Relaxed structures from a DFT study of CH3I adsorbed on Mo(321)

They can include metastable forms and reference structures, such as a clean host or a free molecule. Learned potentials proposed many of the starting structures, and made any amorphous part.

A slab (CH3IMo66), relaxed in rev-vdW-DF2 with the first 30 atoms held:
71
Lattice="9.9571 0 0 -1.9914 11.1768 0 0 0 27.5" pbc="T T F"
Mo 0 0 6
Mo 7.966 1.863 6
Mo 5.974 3.726 6
Mo 3.983 5.588 6
Mo 1.991 7.451 6
Mo 0 9.314 6
Mo 2.987 0.532 6.841
Mo 0.996 2.395 6.841
Mo 8.961 4.258 6.841
Mo 6.97 6.121 6.841
Mo 4.978 7.983 6.841
Mo 2.987 9.846 6.841
Mo 5.974 1.065 7.683
Mo 3.983 2.927 7.683
Mo 1.991 4.79 7.683
Mo 0 6.653 7.683
Mo 7.966 8.516 7.683
Mo 5.974 10.379 7.683
Mo 8.961 1.597 8.525
Mo 6.97 3.46 8.525
Mo 4.978 5.322 8.525
Mo 2.987 7.185 8.525
Mo 0.996 9.048 8.525
Mo -0.996 10.911 8.525
Mo 3.983 0.266 9.366
Mo 1.991 2.129 9.366
Mo 0 3.992 9.366
Mo 7.966 5.854 9.366
Mo 5.974 7.717 9.366
Mo 3.983 9.58 9.366
Mo 6.992 0.794 10.215
Mo 5 2.653 10.218
Mo 3.003 4.514 10.217
Mo 1.015 6.376 10.217
Mo -0.973 8.247 10.215
Mo 6.992 10.106 10.216
Mo 0.043 1.307 11.073
Mo 8.005 3.17 11.066
Mo 6.007 5.026 11.063
Mo 4.021 6.889 11.07
Mo 2.03 8.755 11.067
Mo 0.038 10.62 11.068
Mo 3.023 1.841 11.908
Mo 1.025 3.71 11.921
Mo -0.987 5.585 11.861
Mo 7.008 7.432 11.905
Mo 5.015 9.295 11.903
Mo 3.024 11.154 11.904
Mo 7.993 0.522 12.771
Mo 6.001 2.377 12.777
Mo 4.008 4.234 12.778
Mo 2.009 6.109 12.771
Mo 0.022 7.964 12.769
Mo 7.987 9.833 12.773
Mo 0.973 1.077 13.493
Mo 8.95 2.972 13.481
Mo 6.952 4.812 13.472
Mo 4.947 6.675 13.479
Mo 2.956 8.526 13.482
Mo 0.965 10.398 13.478
Mo 3.959 1.57 14.24
Mo 7.96 7.148 14.229
Mo 5.949 9.025 14.217
Mo 3.961 10.874 14.215
Mo 2.026 3.396 14.258
Mo -0.059 5.336 14.262
I 1.842 5.274 16.35
H 0.1 3.668 17.738
C 0.924 4.261 18.144
H 1.714 3.645 18.582
H 0.586 5.059 18.811

A slab (CH3IMo66), relaxed in rev-vdW-DF2 with the first 30 atoms held:
71
Lattice="9.9571 0 0 -1.9914 11.1768 0 0 0 27.5" pbc="T T F"
Mo 0 0 6
Mo 7.966 1.863 6
Mo 5.974 3.726 6
Mo 3.983 5.588 6
Mo 1.991 7.451 6
Mo 0 9.314 6
Mo 2.987 0.532 6.841
Mo 0.996 2.395 6.841
Mo 8.961 4.258 6.841
Mo 6.97 6.121 6.841
Mo 4.978 7.983 6.841
Mo 2.987 9.846 6.841
Mo 5.974 1.065 7.683
Mo 3.983 2.927 7.683
Mo 1.991 4.79 7.683
Mo 0 6.653 7.683
Mo 7.966 8.516 7.683
Mo 5.974 10.379 7.683
Mo 8.961 1.597 8.525
Mo 6.97 3.46 8.525
Mo 4.978 5.322 8.525
Mo 2.987 7.185 8.525
Mo 0.996 9.048 8.525
Mo -0.996 10.911 8.525
Mo 3.983 0.266 9.366
Mo 1.991 2.129 9.366
Mo 0 3.992 9.366
Mo 7.966 5.854 9.366
Mo 5.974 7.717 9.366
Mo 3.983 9.58 9.366
Mo 6.992 0.793 10.217
Mo 5.002 2.657 10.216
Mo 3.009 4.516 10.218
Mo 1.012 6.376 10.217
Mo -0.976 8.24 10.217
Mo 6.991 10.111 10.211
Mo 0.038 1.308 11.069
Mo 8.009 3.17 11.072
Mo 6.014 5.031 11.066
Mo 4.016 6.889 11.067
Mo 2.029 8.751 11.072
Mo 0.037 10.617 11.066
Mo 3.026 1.84 11.905
Mo 1.035 3.707 11.908
Mo -0.967 5.575 11.921
Mo 6.978 7.449 11.861
Mo 5.017 9.297 11.905
Mo 3.024 11.157 11.902
Mo 7.987 0.516 12.772
Mo 6.004 2.386 12.773
Mo 4.011 4.24 12.774
Mo 2.022 6.098 12.784
Mo 0.013 7.962 12.773
Mo 7.991 9.826 12.766
Mo 0.965 1.087 13.482
Mo 8.94 2.943 13.491
Mo 6.958 4.829 13.477
Mo 4.966 6.678 13.469
Mo 2.955 8.541 13.478
Mo 0.963 10.392 13.478
Mo 3.965 1.56 14.217
Mo 1.974 3.437 14.24
Mo 5.978 9.018 14.228
Mo 3.955 10.887 14.218
Mo 0.03 5.245 14.266
Mo 7.934 7.21 14.261
H 0.332 8.865 16.561
I -0.811 6.394 16.687
H 1.629 7.613 16.797
C 0.676 8.013 17.156
H 0.643 8.182 18.237

A slab (CH3IMo66), relaxed in rev-vdW-DF2 with the first 30 atoms held:
71
Lattice="9.9571 0 0 -1.9914 11.1768 0 0 0 27.5" pbc="T T F"
Mo 0 0 6
Mo 7.966 1.863 6
Mo 5.974 3.726 6
Mo 3.983 5.588 6
Mo 1.991 7.451 6
Mo 0 9.314 6
Mo 2.987 0.532 6.841
Mo 0.996 2.395 6.841
Mo 8.961 4.258 6.841
Mo 6.97 6.121 6.841
Mo 4.978 7.983 6.841
Mo 2.987 9.846 6.841
Mo 5.974 1.065 7.683
Mo 3.983 2.927 7.683
Mo 1.991 4.79 7.683
Mo 0 6.653 7.683
Mo 7.966 8.516 7.683
Mo 5.974 10.379 7.683
Mo 8.961 1.597 8.525
Mo 6.97 3.46 8.525
Mo 4.978 5.322 8.525
Mo 2.987 7.185 8.525
Mo 0.996 9.048 8.525
Mo -0.996 10.911 8.525
Mo 3.983 0.266 9.366
Mo 1.991 2.129 9.366
Mo 0 3.992 9.366
Mo 7.966 5.854 9.366
Mo 5.974 7.717 9.366
Mo 3.983 9.58 9.366
Mo 6.991 0.79 10.218
Mo 4.995 2.65 10.217
Mo 3.007 4.514 10.217
Mo 1.017 6.385 10.211
Mo -0.974 8.244 10.217
Mo 6.993 10.107 10.216
Mo 0.039 1.306 11.066
Mo 7.999 3.163 11.067
Mo 6.012 5.026 11.073
Mo 4.02 6.891 11.067
Mo 2.029 8.759 11.069
Mo 0.043 10.621 11.071
Mo 3.016 1.85 11.921
Mo 1.004 3.724 11.861
Mo -0.957 5.571 11.904
Mo 7.007 7.431 11.903
Mo 5.017 9.291 11.905
Mo 3.026 11.158 11.908
Mo 7.994 0.514 12.774
Mo 6.005 2.372 12.784
Mo 3.995 4.236 12.776
Mo 2.017 6.101 12.765
Mo 0.022 7.967 12.772
Mo 7.996 9.837 12.773
Mo 0.983 1.102 13.476
Mo 8.948 2.952 13.468
Mo 6.937 4.815 13.48
Mo 4.945 6.665 13.48
Mo 2.957 8.537 13.482
Mo 0.974 10.394 13.491
Mo 0.002 5.294 14.228
Mo 7.938 7.161 14.218
Mo 5.956 9.011 14.216
Mo 3.966 10.888 14.24
Mo 4.014 1.518 14.266
Mo 1.958 3.487 14.261
H 4.874 4.625 16.288
I 3.107 2.608 16.689
C 4.557 4.224 17.258
H 5.363 3.731 17.809
H 3.992 4.941 17.861

A slab (CH3IMo66), relaxed in rev-vdW-DF2 with the first 30 atoms held:
71
Lattice="9.9571 0 0 -1.9914 11.1768 0 0 0 27.5" pbc="T T F"
Mo 0 0 6
Mo 7.966 1.863 6
Mo 5.974 3.726 6
Mo 3.983 5.588 6
Mo 1.991 7.451 6
Mo 0 9.314 6
Mo 2.987 0.532 6.841
Mo 0.996 2.395 6.841
Mo 8.961 4.258 6.841
Mo 6.97 6.121 6.841
Mo 4.978 7.983 6.841
Mo 2.987 9.846 6.841
Mo 5.974 1.065 7.683
Mo 3.983 2.927 7.683
Mo 1.991 4.79 7.683
Mo 0 6.653 7.683
Mo 7.966 8.516 7.683
Mo 5.974 10.379 7.683
Mo 8.961 1.597 8.525
Mo 6.97 3.46 8.525
Mo 4.978 5.322 8.525
Mo 2.987 7.185 8.525
Mo 0.996 9.048 8.525
Mo -0.996 10.911 8.525
Mo 3.983 0.266 9.366
Mo 1.991 2.129 9.366
Mo 0 3.992 9.366
Mo 7.966 5.854 9.366
Mo 5.974 7.717 9.366
Mo 3.983 9.58 9.366
Mo 6.99 0.789 10.216
Mo 5 2.66 10.211
Mo 3.009 4.519 10.217
Mo 1.019 6.382 10.216
Mo -0.974 8.242 10.218
Mo 6.987 10.101 10.217
Mo 0.037 1.3 11.073
Mo 8.003 3.166 11.067
Mo 6.012 5.034 11.068
Mo 4.026 6.895 11.071
Mo 2.031 8.757 11.066
Mo 0.034 10.614 11.067
Mo 3.026 1.845 11.904
Mo 1.033 3.705 11.903
Mo -0.957 5.565 11.905
Mo 7.009 7.432 11.908
Mo 5.007 9.301 11.921
Mo 2.995 11.175 11.861
Mo 7.978 0.51 12.776
Mo 5.999 2.375 12.765
Mo 4.005 4.242 12.772
Mo 2.021 6.111 12.773
Mo 0.029 7.965 12.774
Mo 7.997 9.823 12.784
Mo 0.963 1.09 13.48
Mo 8.928 2.94 13.48
Mo 6.939 4.812 13.482
Mo 4.957 6.669 13.491
Mo 2.974 8.554 13.477
Mo 0.983 10.404 13.468
Mo 3.985 1.569 14.228
Mo 1.964 3.435 14.218
Mo -0.018 5.286 14.216
Mo 7.949 7.162 14.24
Mo 6.006 8.969 14.265
Mo 3.95 10.938 14.261
H 8.874 0.896 16.279
I 5.108 10.065 16.689
C 8.562 0.495 17.25
H 7.378 11.173 17.794
H 8.006 1.214 17.859

A slab (CH3IMo66), relaxed in rev-vdW-DF2 with the first 30 atoms held:
71
Lattice="9.9571 0 0 -1.9914 11.1768 0 0 0 27.5" pbc="T T F"
Mo 0 0 6
Mo 7.966 1.863 6
Mo 5.974 3.726 6
Mo 3.983 5.588 6
Mo 1.991 7.451 6
Mo 0 9.314 6
Mo 2.987 0.532 6.841
Mo 0.996 2.395 6.841
Mo 8.961 4.258 6.841
Mo 6.97 6.121 6.841
Mo 4.978 7.983 6.841
Mo 2.987 9.846 6.841
Mo 5.974 1.065 7.683
Mo 3.983 2.927 7.683
Mo 1.991 4.79 7.683
Mo 0 6.653 7.683
Mo 7.966 8.516 7.683
Mo 5.974 10.379 7.683
Mo 8.961 1.597 8.525
Mo 6.97 3.46 8.525
Mo 4.978 5.322 8.525
Mo 2.987 7.185 8.525
Mo 0.996 9.048 8.525
Mo -0.996 10.911 8.525
Mo 3.983 0.266 9.366
Mo 1.991 2.129 9.366
Mo 0 3.992 9.366
Mo 7.966 5.854 9.366
Mo 5.974 7.717 9.366
Mo 3.983 9.58 9.366
Mo 6.992 0.788 10.224
Mo 5.001 2.652 10.213
Mo 3.009 4.511 10.213
Mo 1.014 6.381 10.214
Mo -0.975 8.239 10.218
Mo 6.988 10.108 10.225
Mo 0.039 1.314 11.074
Mo 8.004 3.166 11.064
Mo 6.015 5.035 11.065
Mo 4.02 6.894 11.068
Mo 2.029 8.756 11.071
Mo 0.037 10.612 11.065
Mo 3.017 1.84 11.901
Mo 1.046 3.716 11.901
Mo -0.959 5.554 11.909
Mo 7.01 7.43 11.902
Mo 5.009 9.282 11.916
Mo 3.017 11.153 11.896
Mo 5.977 2.383 12.73
Mo 8.005 0.503 12.762
Mo 4 4.248 12.775
Mo 2.021 6.112 12.765
Mo 0.023 7.967 12.778
Mo 7.997 9.826 12.787
Mo 1.012 1.085 13.461
Mo 8.92 2.945 13.547
Mo 6.929 4.825 13.486
Mo 4.953 6.663 13.484
Mo 2.946 8.53 13.494
Mo 0.992 10.387 13.489
Mo 3.955 1.59 14.215
Mo 1.986 3.439 14.228
Mo -0.021 5.298 14.218
Mo 7.944 7.159 14.23
Mo 5.948 8.977 14.227
Mo 3.995 10.895 14.245
I 7.611 1.64 15.693
H 7.662 11.061 16.237
C 9.142 0.548 16.946
H -0.156 1.323 17.352
H 8.584 0.007 17.718
